Relaxed crystal structures

Al7V24BO72 (P-1), relaxed in r2SCAN:
{"group": "P-1", "cell": {"a": 11.679, "b": 12.057, "c": 13.255, "alpha": 101.35, "beta": 112.65, "gamma": 109.77}, "sites": [["Al", "1a", 0, 0, 0], ["Al", "1c", 0, 0.5, 0], ["Al", "1d", 0.5, 0, 0], ["Al", "2i", 0.239, 0.752, 0.4978], ["Al", "2i", 0.2698, 0.2634, 0.506], ["V", "2i", 0.0006, 0.0083, 0.2597], ["V", "2i", 0.0564, 0.2356, 0.6345], ["V", "2i", 0.1191, 0.4214, 0.3738], ["V", "2i", 0.1508, 0.3365, 0.1253], ["V", "2i", 0.2356, 0.7374, 0.7527], ["V", "2i", 0.2429, 0.7596, 0.2466], ["V", "2i", 0.2437, 0.5147, 0.8825], ["V", "2i", 0.2884, 0.9796, 0.1275], ["V", "2i", 0.331, 0.1372, 0.8671], ["V", "2i", 0.3963, 0.0882, 0.6315], ["V", "2i", 0.4692, 0.2632, 0.3739], ["V", "2i", 0.4995, 0.515, 0.7489], ["B", "1e", 0.5, 0.5, 0], ["O", "2i", 0.005, 0.8956, 0.3285], ["O", "2i", 0.0335, 0.9858, 0.1479], ["O", "2i", 0.0341, 0.3684, 0.0314], ["O", "2i", 0.0586, 0.6952, 0.6981], ["O", "2i", 0.0707, 0.7584, 0.4737], ["O", "2i", 0.0996, 0.1814, 0.0791], ["O", "2i", 0.1084, 0.1516, 0.3637], ["O", "2i", 0.1318, 0.3713, 0.7671], ["O", "2i", 0.1358, 0.5678, 0.4148], ["O", "2i", 0.1457, 0.6093, 0.1495], ["O", "2i", 0.151, 0.5321, 0.9444], ["O", "2i", 0.1646, 0.0005, 0.7963], ["O", "2i", 0.1667, 0.9947, 0.0226], ["O", "2i", 0.1692, 0.3951, 0.266], ["O", "2i", 0.1739, 0.2348, 0.5951], ["O", "2i", 0.2045, 0.7762, 0.355], ["O", "2i", 0.2085, 0.8554, 0.1676], ["O", "2i", 0.2172, 0.396, 0.4868], ["O", "2i", 0.2649, 0.7268, 0.6396], ["O", "2i", 0.2682, 0.6301, 0.8235], ["O", "2i", 0.3072, 0.1253, 0.5237], ["O", "2i", 0.3165, 0.2633, 0.9101], ["O", "2i", 0.3189, 0.4203, 0.147], ["O", "2i", 0.3374, 0.8816, 0.8548], ["O", "2i", 0.3465, 0.9324, 0.5836], ["O", "2i", 0.3632, 0.2903, 0.4175], ["O", "2i", 0.373, 0.1375, 0.7508], ["O", "2i", 0.3796, 0.115, 0.2571], ["O", "2i", 0.3975, 0.9595, 0.0837], ["O", "2i", 0.399, 0.7361, 0.5156], ["O", "2i", 0.4059, 0.491, 0.8142], ["O", "2i", 0.4058, 0.5311, 0.0044], ["O", "2i", 0.4226, 0.8139, 0.3118], ["O", "2i", 0.4387, 0.3789, 0.6404], ["O", "2i", 0.45, 0.1283, 0.9829], ["O", "2i", 0.4729, 0.6256, 0.6847]]}

Al7V24SbO72 (P-1), relaxed in r2SCAN:
{"group": "P-1", "cell": {"a": 12.013, "b": 12.136, "c": 13.311, "alpha": 101.08, "beta": 113.43, "gamma": 110.45}, "sites": [["Al", "1a", 0, 0, 0], ["Al", "1c", 0, 0.5, 0], ["Al", "1d", 0.5, 0, 0], ["Al", "2i", 0.2377, 0.7426, 0.4901], ["Al", "2i", 0.2566, 0.2519, 0.502], ["V", "2i", 0.0076, 0.0023, 0.7473], ["V", "2i", 0.0537, 0.24, 0.6359], ["V", "2i", 0.1091, 0.4106, 0.3699], ["V", "2i", 0.1448, 0.3346, 0.1205], ["V", "2i", 0.2008, 0.5253, 0.8733], ["V", "2i", 0.236, 0.7455, 0.7453], ["V", "2i", 0.2561, 0.7596, 0.2458], ["V", "2i", 0.2915, 0.9821, 0.1257], ["V", "2i", 0.3475, 0.1469, 0.8708], ["V", "2i", 0.3899, 0.0787, 0.6244], ["V", "2i", 0.4672, 0.2614, 0.3788], ["V", "2i", 0.4976, 0.488, 0.2606], ["Sb", "1e", 0.5, 0.5, 0], ["O", "2i", 0.0027, 0.8865, 0.3189], ["O", "2i", 0.0341, 0.9869, 0.1479], ["O", "2i", 0.0459, 0.3668, 0.0144], ["O", "2i", 0.0607, 0.7064, 0.6823], ["O", "2i", 0.079, 0.758, 0.4684], ["O", "2i", 0.0827, 0.5308, 0.9058], ["O", "2i", 0.0932, 0.1408, 0.3599], ["O", "2i", 0.1011, 0.1811, 0.0752], ["O", "2i", 0.1318, 0.3807, 0.2466], ["O", "2i", 0.1327, 0.5587, 0.4142], ["O", "2i", 0.1355, 0.3768, 0.764], ["O", "2i", 0.1619, 0.2342, 0.5895], ["O", "2i", 0.1629, 0.9918, 0.0247], ["O", "2i", 0.1722, 0.6162, 0.139], ["O", "2i", 0.1783, 0.0283, 0.8149], ["O", "2i", 0.2026, 0.7567, 0.3431], ["O", "2i", 0.2196, 0.3882, 0.4765], ["O", "2i", 0.2257, 0.8634, 0.1752], ["O", "2i", 0.2539, 0.6387, 0.8143], ["O", "2i", 0.2704, 0.7276, 0.6362], ["O", "2i", 0.2882, 0.1132, 0.5235], ["O", "2i", 0.32, 0.4289, 0.1681], ["O", "2i", 0.3361, 0.5462, 0.9944], ["O", "2i", 0.3418, 0.8915, 0.8491], ["O", "2i", 0.3461, 0.9255, 0.5715], ["O", "2i", 0.3534, 0.2681, 0.4167], ["O", "2i", 0.3582, 0.2906, 0.9111], ["O", "2i", 0.377, 0.119, 0.7518], ["O", "2i", 0.3897, 0.9591, 0.0737], ["O", "2i", 0.392, 0.1231, 0.2536], ["O", "2i", 0.3982, 0.7316, 0.5106], ["O", "2i", 0.4254, 0.3653, 0.6403], ["O", "2i", 0.435, 0.5128, 0.8273], ["O", "2i", 0.4354, 0.8198, 0.3252], ["O", "2i", 0.4603, 0.1351, 0.9854], ["O", "2i", 0.4754, 0.6123, 0.6648]]}

BiAl7V24O72 (P-1), relaxed in r2SCAN:
{"group": "P-1", "cell": {"a": 12.02, "b": 12.182, "c": 13.326, "alpha": 101.16, "beta": 113.36, "gamma": 110.53}, "sites": [["Bi", "1a", 0, 0, 0], ["Al", "1c", 0, 0.5, 0], ["Al", "1d", 0.5, 0, 0], ["Al", "1e", 0.5, 0.5, 0], ["Al", "2i", 0.2421, 0.2481, 0.4961], ["Al", "2i", 0.265, 0.7596, 0.5129], ["V", "2i", 0.0017, 0.0138, 0.7369], ["V", "2i", 0.0324, 0.2406, 0.6198], ["V", "2i", 0.111, 0.4239, 0.3759], ["V", "2i", 0.1552, 0.359, 0.1307], ["V", "2i", 0.2081, 0.5175, 0.8741], ["V", "2i", 0.2438, 0.7396, 0.7556], ["V", "2i", 0.2664, 0.7543, 0.2564], ["V", "2i", 0.3021, 0.9726, 0.1269], ["V", "2i", 0.3541, 0.1654, 0.8809], ["V", "2i", 0.3895, 0.0909, 0.6311], ["V", "2i", 0.4427, 0.2576, 0.3599], ["V", "2i", 0.4926, 0.4991, 0.2534], ["O", "2i", 0.0238, 0.8885, 0.3404], ["O", "2i", 0.0407, 0.3664, 0.014], ["O", "2i", 0.0641, 0.6771, 0.6748], ["O", "2i", 0.0722, 0.1333, 0.3601], ["O", "2i", 0.0716, 0.9849, 0.1811], ["O", "2i", 0.103, 0.7679, 0.4908], ["O", "2i", 0.1043, 0.3765, 0.7461], ["O", "2i", 0.1118, 0.5426, 0.9277], ["O", "2i", 0.1233, 0.3869, 0.2481], ["O", "2i", 0.1478, 0.2374, 0.5831], ["O", "2i", 0.149, 0.2182, 0.0942], ["O", "2i", 0.1575, 0.5771, 0.4322], ["O", "2i", 0.1576, 0.6091, 0.1517], ["O", "2i", 0.167, 0.944, 0.0031], ["O", "2i", 0.1785, 0.0742, 0.835], ["O", "2i", 0.2118, 0.3864, 0.4734], ["O", "2i", 0.2342, 0.7733, 0.3667], ["O", "2i", 0.2518, 0.8626, 0.1897], ["O", "2i", 0.275, 0.6352, 0.8246], ["O", "2i", 0.2791, 0.1127, 0.5245], ["O", "2i", 0.2993, 0.7465, 0.66], ["O", "2i", 0.3241, 0.4782, 0.1866], ["O", "2i", 0.3259, 0.8815, 0.8636], ["O", "2i", 0.3349, 0.2622, 0.4072], ["O", "2i", 0.336, 0.5062, 0.9738], ["O", "2i", 0.3601, 0.1223, 0.2303], ["O", "2i", 0.3654, 0.1196, 0.7539], ["O", "2i", 0.3673, 0.9436, 0.5872], ["O", "2i", 0.401, 0.3192, 0.9278], ["O", "2i", 0.4061, 0.36, 0.6369], ["O", "2i", 0.4235, 0.9701, 0.0981], ["O", "2i", 0.4252, 0.746, 0.5373], ["O", "2i", 0.4411, 0.7911, 0.3169], ["O", "2i", 0.4512, 0.1313, 0.9856], ["O", "2i", 0.4646, 0.5094, 0.8507], ["O", "2i", 0.4988, 0.385, 0.3163]]}

YAl7V24O72 (P-1), relaxed in r2SCAN:
{"group": "P-1", "cell": {"a": 12.03, "b": 12.15, "c": 13.329, "alpha": 101.05, "beta": 113.48, "gamma": 110.48}, "sites": [["Y", "1a", 0, 0, 0], ["Al", "1c", 0, 0.5, 0], ["Al", "1d", 0.5, 0, 0], ["Al", "1e", 0.5, 0.5, 0], ["Al", "2i", 0.2443, 0.2493, 0.4978], ["Al", "2i", 0.2618, 0.758, 0.5106], ["V", "2i", 0.0027, 0.0119, 0.7377], ["V", "2i", 0.0336, 0.239, 0.6207], ["V", "2i", 0.1105, 0.4226, 0.3761], ["V", "2i", 0.153, 0.3555, 0.1302], ["V", "2i", 0.2081, 0.5173, 0.8741], ["V", "2i", 0.2431, 0.7403, 0.7545], ["V", "2i", 0.264, 0.7544, 0.2554], ["V", "2i", 0.301, 0.9745, 0.1272], ["V", "2i", 0.3558, 0.1656, 0.8793], ["V", "2i", 0.3914, 0.0904, 0.6299], ["V", "2i", 0.4466, 0.2597, 0.3637], ["V", "2i", 0.4922, 0.4974, 0.2522], ["O", "2i", 0.024, 0.89, 0.3392], ["O", "2i", 0.0393, 0.3654, 0.0145], ["O", "2i", 0.0633, 0.9843, 0.1751], ["O", "2i", 0.0639, 0.6806, 0.675], ["O", "2i", 0.0757, 0.1357, 0.36], ["O", "2i", 0.101, 0.768, 0.4897], ["O", "2i", 0.1072, 0.3752, 0.7473], ["O", "2i", 0.1107, 0.5407, 0.9267], ["O", "2i", 0.1243, 0.386, 0.2492], ["O", "2i", 0.1415, 0.2126, 0.0921], ["O", "2i", 0.1482, 0.2348, 0.5834], ["O", "2i", 0.1534, 0.5753, 0.4303], ["O", "2i", 0.1583, 0.6086, 0.1513], ["O", "2i", 0.1672, 0.9527, 0.0066], ["O", "2i", 0.1803, 0.0699, 0.8295], ["O", "2i", 0.2131, 0.3879, 0.4758], ["O", "2i", 0.2289, 0.7721, 0.364], ["O", "2i", 0.2478, 0.8613, 0.1864], ["O", "2i", 0.2725, 0.6349, 0.8233], ["O", "2i", 0.2806, 0.1129, 0.5241], ["O", "2i", 0.2972, 0.745, 0.658], ["O", "2i", 0.3222, 0.4726, 0.1843], ["O", "2i", 0.327, 0.8827, 0.8624], ["O", "2i", 0.3375, 0.5087, 0.9752], ["O", "2i", 0.3394, 0.2662, 0.4108], ["O", "2i", 0.3637, 0.1225, 0.2361], ["O", "2i", 0.3665, 0.9418, 0.5856], ["O", "2i", 0.3715, 0.1221, 0.7545], ["O", "2i", 0.3987, 0.3188, 0.9257], ["O", "2i", 0.4076, 0.3603, 0.6395], ["O", "2i", 0.4202, 0.7421, 0.5326], ["O", "2i", 0.4203, 0.9704, 0.0962], ["O", "2i", 0.4392, 0.7934, 0.3197], ["O", "2i", 0.4534, 0.1328, 0.9853], ["O", "2i", 0.465, 0.5117, 0.8518], ["O", "2i", 0.4986, 0.615, 0.6831]]}

ScAl7V24O72 (P-1), relaxed in r2SCAN:
{"group": "P-1", "cell": {"a": 12.021, "b": 12.076, "c": 13.303, "alpha": 100.92, "beta": 113.67, "gamma": 110.34}, "sites": [["Sc", "1a", 0, 0, 0], ["Al", "1c", 0, 0.5, 0], ["Al", "1d", 0.5, 0, 0], ["Al", "1e", 0.5, 0.5, 0], ["Al", "2i", 0.2471, 0.2499, 0.4992], ["Al", "2i", 0.2569, 0.7548, 0.5059], ["V", "2i", 0.0047, 0.0093, 0.7427], ["V", "2i", 0.0358, 0.2355, 0.6223], ["V", "2i", 0.1093, 0.4194, 0.376], ["V", "2i", 0.1486, 0.3469, 0.1284], ["V", "2i", 0.2088, 0.5172, 0.8742], ["V", "2i", 0.2428, 0.7415, 0.7524], ["V", "2i", 0.2604, 0.7555, 0.2529], ["V", "2i", 0.2963, 0.9783, 0.1263], ["V", "2i", 0.357, 0.1654, 0.8769], ["V", "2i", 0.3929, 0.0884, 0.6278], ["V", "2i", 0.4529, 0.2636, 0.3693], ["V", "2i", 0.4923, 0.4953, 0.251], ["O", "2i", 0.0225, 0.8906, 0.3331], ["O", "2i", 0.0373, 0.363, 0.0156], ["O", "2i", 0.0514, 0.983, 0.1625], ["O", "2i", 0.0642, 0.6863, 0.6749], ["O", "2i", 0.0809, 0.1388, 0.3571], ["O", "2i", 0.0984, 0.7691, 0.4873], ["O", "2i", 0.1074, 0.5364, 0.9236], ["O", "2i", 0.1146, 0.3745, 0.7483], ["O", "2i", 0.1245, 0.3809, 0.2499], ["O", "2i", 0.1294, 0.2001, 0.0875], ["O", "2i", 0.1472, 0.2272, 0.5819], ["O", "2i", 0.1468, 0.5718, 0.4255], ["O", "2i", 0.1602, 0.6085, 0.1495], ["O", "2i", 0.1634, 0.9665, 0.0102], ["O", "2i", 0.1826, 0.063, 0.825], ["O", "2i", 0.2142, 0.3893, 0.48], ["O", "2i", 0.2211, 0.7703, 0.3591], ["O", "2i", 0.2402, 0.8605, 0.1809], ["O", "2i", 0.2702, 0.6363, 0.8229], ["O", "2i", 0.283, 0.1119, 0.5211], ["O", "2i", 0.2935, 0.7405, 0.6534], ["O", "2i", 0.319, 0.4612, 0.1812], ["O", "2i", 0.3302, 0.8862, 0.8586], ["O", "2i", 0.3403, 0.5132, 0.9785], ["O", "2i", 0.346, 0.2733, 0.4156], ["O", "2i", 0.3653, 0.9384, 0.5833], ["O", "2i", 0.3691, 0.1236, 0.2434], ["O", "2i", 0.3752, 0.1236, 0.7531], ["O", "2i", 0.394, 0.3179, 0.9219], ["O", "2i", 0.4098, 0.3595, 0.6436], ["O", "2i", 0.411, 0.9702, 0.0903], ["O", "2i", 0.4135, 0.7367, 0.5249], ["O", "2i", 0.4366, 0.7981, 0.3217], ["O", "2i", 0.4584, 0.136, 0.9846], ["O", "2i", 0.465, 0.5153, 0.8531], ["O", "2i", 0.4914, 0.6132, 0.6799]]}

GaAl7V24O72 (P-1), relaxed in r2SCAN:
{"group": "P-1", "cell": {"a": 11.998, "b": 12.016, "c": 13.269, "alpha": 100.85, "beta": 113.76, "gamma": 110.28}, "sites": [["Ga", "1a", 0, 0, 0], ["Al", "1c", 0, 0.5, 0], ["Al", "1d", 0.5, 0, 0], ["Al", "1e", 0.5, 0.5, 0], ["Al", "2i", 0.2483, 0.2495, 0.4996], ["Al", "2i", 0.2531, 0.752, 0.5022], ["V", "2i", 0.0061, 0.008, 0.7482], ["V", "2i", 0.0379, 0.233, 0.6241], ["V", "2i", 0.108, 0.4163, 0.3753], ["V", "2i", 0.1452, 0.3391, 0.1263], ["V", "2i", 0.2096, 0.5175, 0.8745], ["V", "2i", 0.243, 0.7424, 0.7508], ["V", "2i", 0.2585, 0.7567, 0.2508], ["V", "2i", 0.2909, 0.9808, 0.1247], ["V", "2i", 0.357, 0.165, 0.8755], ["V", "2i", 0.3927, 0.0864, 0.626], ["V", "2i", 0.4567, 0.266, 0.3725], ["V", "2i", 0.4929, 0.4942, 0.2506], ["O", "2i", 0.0202, 0.8894, 0.3262], ["O", "2i", 0.0364, 0.3612, 0.0164], ["O", "2i", 0.0437, 0.983, 0.152], ["O", "2i", 0.065, 0.6912, 0.6756], ["O", "2i", 0.0839, 0.1398, 0.3541], ["O", "2i", 0.096, 0.7694, 0.4847], ["O", "2i", 0.1042, 0.5328, 0.9206], ["O", "2i", 0.12, 0.1895, 0.0833], ["O", "2i", 0.1214, 0.3748, 0.7492], ["O", "2i", 0.1245, 0.376, 0.2499], ["O", "2i", 0.1422, 0.5688, 0.4214], ["O", "2i", 0.1463, 0.2208, 0.5807], ["O", "2i", 0.1571, 0.9741, 0.0119], ["O", "2i", 0.1624, 0.609, 0.1476], ["O", "2i", 0.1838, 0.0585, 0.8248], ["O", "2i", 0.2139, 0.3893, 0.4825], ["O", "2i", 0.2164, 0.7686, 0.3555], ["O", "2i", 0.2348, 0.8612, 0.178], ["O", "2i", 0.2693, 0.6381, 0.8234], ["O", "2i", 0.2843, 0.1105, 0.5177], ["O", "2i", 0.2901, 0.7357, 0.6491], ["O", "2i", 0.3169, 0.4516, 0.1789], ["O", "2i", 0.334, 0.8893, 0.855], ["O", "2i", 0.3424, 0.5168, 0.9817], ["O", "2i", 0.3498, 0.2783, 0.4179], ["O", "2i", 0.3636, 0.9354, 0.5818], ["O", "2i", 0.3711, 0.1248, 0.2463], ["O", "2i", 0.3738, 0.1238, 0.7506], ["O", "2i", 0.3904, 0.3172, 0.9199], ["O", "2i", 0.4016, 0.9696, 0.0839], ["O", "2i", 0.4101, 0.7341, 0.5203], ["O", "2i", 0.4116, 0.3587, 0.6457], ["O", "2i", 0.4355, 0.8021, 0.3222], ["O", "2i", 0.4626, 0.1385, 0.9837], ["O", "2i", 0.4638, 0.5168, 0.8533], ["O", "2i", 0.4851, 0.6114, 0.6772]]}
